Relaxed structures from a DFT study of BF3 adsorbed on bare Ta(110)

They can include metastable forms and reference structures, such as a clean host or a free molecule. Learned potentials proposed many of the starting structures, and made any amorphous part.

A slab (BF3Ta64), relaxed in r2SCAN+rVV10 with the first 32 atoms held:
68
Lattice="11.4097 0 0 -3.8032 10.7572 0 0 0 24" pbc="T T F"
Ta 0.951 1.345 5
Ta 3.803 1.345 5
Ta 6.656 1.345 5
Ta 9.508 1.345 5
Ta 0 4.034 5
Ta 2.852 4.034 5
Ta 5.705 4.034 5
Ta 8.557 4.034 5
Ta -0.951 6.723 5
Ta 1.902 6.723 5
Ta 4.754 6.723 5
Ta 7.606 6.723 5
Ta -1.902 9.412 5
Ta 0.951 9.412 5
Ta 3.803 9.412 5
Ta 6.656 9.412 5
Ta 0 0 7.329
Ta 2.852 0 7.329
Ta 5.705 0 7.329
Ta 8.557 0 7.329
Ta -0.951 2.689 7.329
Ta 1.902 2.689 7.329
Ta 4.754 2.689 7.329
Ta 7.606 2.689 7.329
Ta -1.902 5.379 7.329
Ta 0.951 5.379 7.329
Ta 3.803 5.379 7.329
Ta 6.656 5.379 7.329
Ta -2.852 8.068 7.329
Ta 0 8.068 7.329
Ta 2.852 8.068 7.329
Ta 5.705 8.068 7.329
Ta 0.95 1.345 9.648
Ta 3.803 1.344 9.649
Ta 9.509 1.345 9.649
Ta 0 4.033 9.648
Ta 8.557 4.034 9.649
Ta -0.951 6.723 9.65
Ta -1.901 9.413 9.649
Ta 6.655 1.345 9.65
Ta 2.852 4.036 9.651
Ta 5.704 4.035 9.651
Ta 1.902 6.724 9.651
Ta 4.752 6.724 9.652
Ta 7.606 6.724 9.651
Ta 0.95 9.413 9.651
Ta 3.803 9.412 9.651
Ta 6.654 9.412 9.651
Ta -0.001 0.001 11.883
Ta 2.851 0.001 11.887
Ta 5.701 0.008 11.885
Ta 8.56 0.002 11.881
Ta -0.951 2.689 11.885
Ta 1.901 2.69 11.882
Ta 4.753 2.684 11.884
Ta 7.606 2.69 11.886
Ta -1.902 5.379 11.886
Ta 0.949 5.375 11.881
Ta 3.804 5.387 11.892
Ta 6.662 5.374 11.881
Ta -2.848 8.071 11.884
Ta -0.009 8.069 11.885
Ta 2.851 8.069 11.89
Ta 5.697 8.065 11.89
F 3.146 7.851 15.141
F 4.076 5.772 15.228
B 4.216 7.08 15.163
F 5.411 7.624 15.269

A slab (BF3Ta64), relaxed in rev-vdW-DF2 with the first 32 atoms held:
68
Lattice="11.4314 0 0 -3.8105 10.7776 0 0 0 24.0456" pbc="T T F"
Ta 0.953 1.348 5.009
Ta 3.81 1.348 5.009
Ta 6.669 1.348 5.009
Ta 9.526 1.348 5.009
Ta 0 4.042 5.009
Ta 2.857 4.042 5.009
Ta 5.716 4.042 5.009
Ta 8.573 4.042 5.009
Ta -0.953 6.736 5.009
Ta 1.906 6.736 5.009
Ta 4.763 6.736 5.009
Ta 7.621 6.736 5.009
Ta -1.906 9.43 5.009
Ta 0.953 9.43 5.009
Ta 3.81 9.43 5.009
Ta 6.669 9.43 5.009
Ta 0 0 7.343
Ta 2.857 0 7.343
Ta 5.716 0 7.343
Ta 8.573 0 7.343
Ta -0.953 2.694 7.343
Ta 1.906 2.694 7.343
Ta 4.763 2.694 7.343
Ta 7.621 2.694 7.343
Ta -1.906 5.389 7.343
Ta 0.953 5.389 7.343
Ta 3.81 5.389 7.343
Ta 6.669 5.389 7.343
Ta -2.857 8.083 7.343
Ta 0 8.083 7.343
Ta 2.857 8.083 7.343
Ta 5.716 8.083 7.343
Ta 0.947 1.35 9.658
Ta 3.809 1.347 9.667
Ta 9.525 1.349 9.656
Ta 6.666 1.352 9.66
Ta 0.003 4.045 9.667
Ta 2.854 4.046 9.671
Ta 5.708 4.048 9.679
Ta 8.568 4.042 9.66
Ta -0.939 6.725 9.675
Ta 1.918 6.727 9.707
Ta 4.758 6.738 9.671
Ta 7.621 6.737 9.667
Ta -1.899 9.426 9.67
Ta 0.968 9.422 9.675
Ta 3.809 9.427 9.668
Ta 6.664 9.435 9.658
Ta 2.841 0.017 11.906
Ta 5.716 0.019 11.895
Ta 11.42 0.008 11.898
Ta -0.953 2.709 11.883
Ta 1.898 2.695 11.875
Ta 4.788 2.653 11.906
Ta 7.63 2.688 11.91
Ta 6.715 5.378 11.906
Ta 9.509 5.382 11.895
Ta -0.043 8.115 11.869
Ta 5.713 8.089 11.875
Ta 8.55 8.094 11.906
Ta 4.75 10.775 11.883
Ta 0.962 5.39 12.038
Ta 3.838 5.369 11.965
Ta 2.861 8.074 12.038
B 2.514 6.306 13.868
F 1.261 5.754 14.306
F 2.617 7.671 14.307
F 3.587 5.546 14.386

A slab (BF3Ta64), relaxed in vdW-DF2 with the first 32 atoms held:
68
Lattice="11.7143 0 0 -3.9048 11.0444 0 0 0 24.6408" pbc="T T F"
Ta 0.976 1.381 5.133
Ta 3.905 1.381 5.133
Ta 6.834 1.381 5.133
Ta 9.762 1.381 5.133
Ta 0 4.142 5.133
Ta 2.928 4.142 5.133
Ta 5.857 4.142 5.133
Ta 8.786 4.142 5.133
Ta -0.976 6.902 5.133
Ta 1.953 6.902 5.133
Ta 4.881 6.902 5.133
Ta 7.809 6.902 5.133
Ta -1.953 9.663 5.133
Ta 0.976 9.663 5.133
Ta 3.905 9.663 5.133
Ta 6.834 9.663 5.133
Ta 0 0 7.525
Ta 2.928 0 7.525
Ta 5.857 0 7.525
Ta 8.786 0 7.525
Ta -0.976 2.761 7.525
Ta 1.953 2.761 7.525
Ta 4.881 2.761 7.525
Ta 7.809 2.761 7.525
Ta -1.953 5.523 7.525
Ta 0.976 5.523 7.525
Ta 3.905 5.523 7.525
Ta 6.834 5.523 7.525
Ta -2.928 8.283 7.525
Ta 0 8.283 7.525
Ta 2.928 8.283 7.525
Ta 5.857 8.283 7.525
Ta 0.97 1.384 9.895
Ta 3.905 1.379 9.911
Ta 6.83 1.384 9.9
Ta 9.759 1.383 9.898
Ta 0.004 4.141 9.899
Ta 2.919 4.144 9.899
Ta 5.853 4.145 9.903
Ta 8.781 4.143 9.9
Ta -0.967 6.897 9.915
Ta 4.877 6.911 9.899
Ta 7.811 6.903 9.911
Ta -1.949 9.661 9.91
Ta 0.985 9.658 9.915
Ta 3.907 9.66 9.9
Ta 6.828 9.669 9.895
Ta 1.962 6.896 9.96
Ta -0.067 8.332 12.149
Ta 2.911 0.008 12.199
Ta 5.851 0.025 12.179
Ta 11.698 0.011 12.184
Ta -0.966 2.782 12.173
Ta 1.945 2.76 12.173
Ta 4.909 2.753 12.187
Ta 7.81 2.761 12.199
Ta 3.868 5.548 12.2
Ta 6.85 5.497 12.187
Ta 9.738 5.519 12.179
Ta 5.856 8.29 12.173
Ta 8.771 8.298 12.199
Ta 4.866 11.029 12.173
Ta 0.992 5.461 12.353
Ta 2.993 8.289 12.353
B 2.592 6.45 14.3
F 1.172 6.01 14.542
F 2.535 7.936 14.543
F 3.418 5.866 15.226
